Relaxed structures: Cu6Sn5 with Fe on 2 of 12 Cu sites

The cell and atoms relaxed within their starting symmetry. The learned potential PET-MAD chose the sites of any additives.

The crystal (Cu10Fe2Sn10), relaxed in r2SCAN:
{"group": "C2/c", "cell": {"a": 10.964, "b": 7.293, "c": 9.792, "beta": 98.33}, "sites": [["Cu", "4a", 0, 0, 0], ["Cu", "8f", 0.0997, 0.4881, 0.1998], ["Cu", "8f", 0.1969, 0.0004, 0.8964], ["Fe", "4e", 0, 0.1613, 0.25], ["Sn", "4e", 0, 0.1921, 0.75], ["Sn", "8f", 0.1067, 0.3386, 0.4629], ["Sn", "8f", 0.2088, 0.1615, 0.1456]]}
